Relaxed structures: P4/nmm TmOI(001) on C2/m Ga2O3(100)

5 cells of TmOI(001) on 4 of Ga2O3(100), with [2-10] along [021]; the film is strained by −0.2% and −4.7% in the plane and +2.6% along its normal. The learned potential PET-MAD placed the film on the substrate, for up to three pairs of terminations. DFT then relaxed up to 6 Å on each side of the interface, with the rest of the substrate held and the rest of the film rigid, and the same atoms of each slab alone.

The strained slab of P4/nmm TmOI(001) alone (20 I, 20 O and 20 Tm atoms), relaxed in r2SCAN+rVV10:
60
Lattice="6.0793 5.807 0 -6.0793 5.807 0 0 0 28.8" pbc="T T F"
I 0.778 2.696 6.724
I -2.87 3.857 6.724
I 1.993 6.18 6.724
I -1.654 7.341 6.724
I -0.438 10.825 6.724
Tm 3.209 3.857 8.635
Tm -0.439 5.018 8.635
Tm -4.086 6.18 8.635
Tm 4.425 7.341 8.635
Tm 0.777 8.502 8.635
O 0.17 0.953 9.705
O 1.385 4.438 9.705
O -2.262 5.599 9.705
O 2.601 7.922 9.705
O -1.046 9.083 9.705
O -1.046 3.276 9.759
O 3.817 5.599 9.759
O 0.17 6.76 9.759
O -3.478 7.922 9.759
O 1.386 10.245 9.759
Tm 0.777 2.696 10.829
Tm -2.87 3.857 10.829
Tm 1.993 6.18 10.829
Tm -1.654 7.341 10.829
Tm -0.438 10.825 10.829
I 3.21 3.857 12.743
I -0.437 5.018 12.743
I -4.085 6.179 12.743
I 4.426 7.341 12.743
I 0.778 8.502 12.743
I 0.778 2.694 16.076
I -2.87 3.856 16.076
I 1.994 6.178 16.076
I -1.654 7.34 16.076
I -0.438 10.824 16.076
Tm 3.208 3.856 17.997
Tm -0.44 5.017 17.997
Tm -4.087 6.179 17.997
Tm 4.424 7.34 17.997
Tm 0.776 8.502 17.997
O 0.169 0.954 19.116
O 1.384 4.438 19.116
O -2.263 5.599 19.116
O 2.6 7.922 19.116
O -1.047 9.083 19.116
O -1.047 3.276 19.172
O 3.816 5.599 19.172
O 0.169 6.761 19.172
O -3.479 7.922 19.172
O 1.384 10.245 19.172
Tm 0.775 2.697 20.296
Tm -2.873 3.858 20.296
Tm 1.991 6.181 20.296
Tm -1.657 7.343 20.296
Tm -0.441 10.827 20.296
I 3.208 3.859 22.238
I -0.439 5.021 22.238
I -4.087 6.182 22.238
I 4.424 7.344 22.238
I 0.777 8.505 22.238
